Relaxed surfaces of YIr2 (Fd-3m)

Miller indices refer to the conventional cell with roughly a = 7.5 Å. A slab's termination, or an adsorbate's site, needn't be the most stable one. Unless it was free, the lattice is the bulk crystal's, which may come from another functional.

A (111) slab (16 Ir and 8 Y atoms), relaxed in r2SCAN:
24
Lattice="5.3308 0 0 0 9.2332 0 0 0 24.0052" pbc="T T F"
Ir 3.998 2.25 7.772
Y 1.333 3.619 8.239
Y 3.998 8.598 8.367
Ir 3.998 3.877 9.791
Ir 0.021 6.179 9.813
Ir 2.645 6.179 9.813
Ir 2.671 1.535 9.934
Ir 5.325 1.535 9.934
Ir 1.333 8.447 9.885
Y 1.333 3.841 11.466
Y 3.998 8.473 11.546
Ir 3.998 5.45 11.945
Ir 1.333 0.706 12.06
Y 3.998 2.314 12.539
Y 1.333 6.916 12.459
Ir 0.006 4.62 14.071
Ir 2.66 4.62 14.071
Ir 3.998 6.942 14.12
Ir 1.333 2.279 14.214
Ir 2.686 9.21 14.192
Ir 5.31 9.21 14.192
Y 1.333 6.791 15.638
Y 3.998 2.537 15.766
Ir 1.333 3.906 16.233

A (111) slab with O added as an adsorbate (32 Ir, 1 O and 16 Y atoms), relaxed in r2SCAN with the first 26 atoms held:
49
Lattice="5.3308 9.2332 0 -5.3308 9.2332 0 0 0 24.0052" pbc="T T F"
Ir -1.333 11.483 6.522
Ir 3.998 11.483 6.522
Y 1.333 3.619 6.989
Y 1.333 12.852 6.989
Y -1.333 8.598 7.117
Y 3.998 8.598 7.117
Ir -1.333 3.877 8.541
Ir -1.333 13.11 8.541
Ir -2.686 6.179 8.563
Ir 0.021 6.179 8.563
Ir 2.645 6.179 8.563
Ir -3.998 8.447 8.635
Ir 1.333 8.447 8.635
Ir 0.021 15.412 8.563
Ir -0.006 1.535 8.684
Ir -2.66 10.769 8.684
Ir -0.006 10.769 8.684
Ir 2.671 10.769 8.684
Y 1.333 3.841 10.216
Y 1.333 13.074 10.216
Y -1.333 8.473 10.296
Y 3.998 8.473 10.296
Ir -1.333 5.45 10.695
Ir -1.333 14.683 10.695
Ir -3.998 9.939 10.81
Ir 1.333 9.939 10.81
Y 1.333 16.152 11.208
Y -1.322 2.321 11.298
Y 1.333 6.913 11.269
Y -1.343 11.554 11.298
Ir -2.663 4.62 12.822
Ir 0.002 4.618 12.834
Ir 2.664 4.618 12.834
Ir -0.002 13.853 12.822
Ir -1.329 6.947 12.866
Ir 3.994 6.947 12.866
Ir -0.039 9.247 12.931
Ir 2.705 9.247 12.931
Ir -2.637 9.238 12.953
Ir 5.302 9.238 12.953
Ir 1.333 11.522 12.975
Ir -3.998 11.46 13.089
Y 1.333 16.041 14.375
Y -1.288 2.558 14.536
Y -1.378 11.792 14.536
Y 1.333 6.944 14.554
Ir 1.333 4.09 14.968
Ir 1.333 13.137 14.979
O 1.333 5.556 16.174

A (111) slab with O added as an adsorbate (32 Ir, 1 O and 16 Y atoms), relaxed in r2SCAN with the first 26 atoms held:
49
Lattice="5.3308 9.2332 0 -5.3308 9.2332 0 0 0 24.0052" pbc="T T F"
Ir -1.333 11.483 6.522
Ir 3.998 11.483 6.522
Y 1.333 3.619 6.989
Y 1.333 12.852 6.989
Y -1.333 8.598 7.117
Y 3.998 8.598 7.117
Ir -1.333 3.877 8.541
Ir -1.333 13.11 8.541
Ir -2.686 6.179 8.563
Ir 0.021 6.179 8.563
Ir 2.645 6.179 8.563
Ir -3.998 8.447 8.635
Ir 1.333 8.447 8.635
Ir 0.021 15.412 8.563
Ir -0.006 1.535 8.684
Ir -2.66 10.769 8.684
Ir -0.006 10.769 8.684
Ir 2.671 10.769 8.684
Y 1.333 3.841 10.216
Y 1.333 13.074 10.216
Y -1.333 8.473 10.296
Y 3.998 8.473 10.296
Ir -1.333 5.45 10.695
Ir -1.333 14.683 10.695
Ir -3.998 9.939 10.81
Ir 1.333 9.939 10.81
Y 1.333 6.898 11.217
Y 1.333 16.146 11.212
Y -1.318 2.323 11.298
Y -1.348 11.557 11.298
Ir -2.657 4.612 12.827
Ir -0.008 13.845 12.827
Ir -0.019 4.619 12.898
Ir -1.308 6.938 12.87
Ir 3.973 6.938 12.87
Ir -2.635 9.219 12.945
Ir -0.017 9.213 12.942
Ir 2.683 9.213 12.942
Ir 5.301 9.219 12.945
Ir 1.333 11.523 12.94
Ir -2.646 13.852 12.898
Ir -3.998 11.475 13.029
Y 1.333 6.815 14.397
Y 1.333 16.042 14.379
Y -1.367 2.495 14.531
Y -1.299 11.729 14.531
Ir 1.333 3.873 14.999
Ir 1.333 13.148 14.978
O 1.333 3.846 16.76

A (111) slab with CO added as an adsorbate (1 C, 32 Ir, 1 O and 16 Y atoms), relaxed in r2SCAN with the first 26 atoms held:
50
Lattice="5.3308 9.2332 0 -5.3308 9.2332 0 0 0 24.0052" pbc="T T F"
Ir -1.333 11.483 6.522
Ir 3.998 11.483 6.522
Y 1.333 3.619 6.989
Y 1.333 12.852 6.989
Y -1.333 8.598 7.117
Y 3.998 8.598 7.117
Ir -1.333 3.877 8.541
Ir -1.333 13.11 8.541
Ir -2.686 6.179 8.563
Ir 0.021 6.179 8.563
Ir 2.645 6.179 8.563
Ir -3.998 8.447 8.635
Ir 1.333 8.447 8.635
Ir 0.021 15.412 8.563
Ir -0.006 1.535 8.684
Ir -2.66 10.769 8.684
Ir -0.006 10.769 8.684
Ir 2.671 10.769 8.684
Y 1.333 3.841 10.216
Y 1.333 13.074 10.216
Y -1.333 8.473 10.296
Y 3.998 8.473 10.296
Ir -1.333 5.45 10.695
Ir -1.333 14.683 10.695
Ir -3.998 9.939 10.81
Ir 1.333 9.939 10.81
Y 1.333 6.928 11.223
Y 1.333 16.141 11.214
Y -1.332 2.32 11.295
Y -1.333 11.553 11.295
Ir -2.673 4.631 12.83
Ir 0.021 4.625 12.788
Ir 2.645 4.625 12.788
Ir 0.007 13.865 12.831
Ir -1.328 6.94 12.879
Ir 3.994 6.939 12.88
Ir -2.637 9.22 12.932
Ir -0.026 9.225 12.942
Ir 2.692 9.225 12.942
Ir 5.302 9.22 12.931
Ir 1.333 11.516 12.962
Ir -3.998 11.489 13.05
Y 1.334 6.881 14.446
Y 1.332 16.04 14.398
Y -1.323 2.545 14.536
Y -1.342 11.775 14.537
Ir 1.334 3.885 15.042
Ir 1.333 13.144 14.982
C 1.335 5.131 16.353
O 1.336 6.258 16.81

A (111) slab with CO added as an adsorbate (1 C, 32 Ir, 1 O and 16 Y atoms), relaxed in r2SCAN with the first 26 atoms held:
50
Lattice="5.3308 9.2332 0 -5.3308 9.2332 0 0 0 24.0052" pbc="T T F"
Ir -1.333 11.483 6.522
Ir 3.998 11.483 6.522
Y 1.333 3.619 6.989
Y 1.333 12.852 6.989
Y -1.333 8.598 7.117
Y 3.998 8.598 7.117
Ir -1.333 3.877 8.541
Ir -1.333 13.11 8.541
Ir -2.686 6.179 8.563
Ir 0.021 6.179 8.563
Ir 2.645 6.179 8.563
Ir -3.998 8.447 8.635
Ir 1.333 8.447 8.635
Ir 0.021 15.412 8.563
Ir -0.006 1.535 8.684
Ir -2.66 10.769 8.684
Ir -0.006 10.769 8.684
Ir 2.671 10.769 8.684
Y 1.333 3.841 10.216
Y 1.333 13.074 10.216
Y -1.333 8.473 10.296
Y 3.998 8.473 10.296
Ir -1.333 5.45 10.695
Ir -1.333 14.683 10.695
Ir -3.998 9.939 10.81
Ir 1.333 9.939 10.81
Y 1.333 6.931 11.217
Y 1.333 16.148 11.211
Y -1.319 11.542 11.296
Y 3.984 11.542 11.296
Ir 0.01 4.628 12.803
Ir 2.655 4.628 12.803
Ir 0.005 13.847 12.828
Ir 2.66 13.847 12.828
Ir -1.344 6.944 12.871
Ir 4.009 6.944 12.871
Ir -2.647 9.216 12.948
Ir -0.021 9.207 12.943
Ir 2.686 9.207 12.943
Ir 5.312 9.216 12.948
Ir -3.998 11.533 12.91
Ir 1.333 11.501 12.988
Y 1.333 6.74 14.414
Y 1.333 16.038 14.4
Y -1.25 2.565 14.537
Y -1.415 11.798 14.537
Ir 1.333 13.144 14.975
Ir 1.333 3.909 15.072
C 1.333 3.983 16.899
O 1.333 4.027 18.068
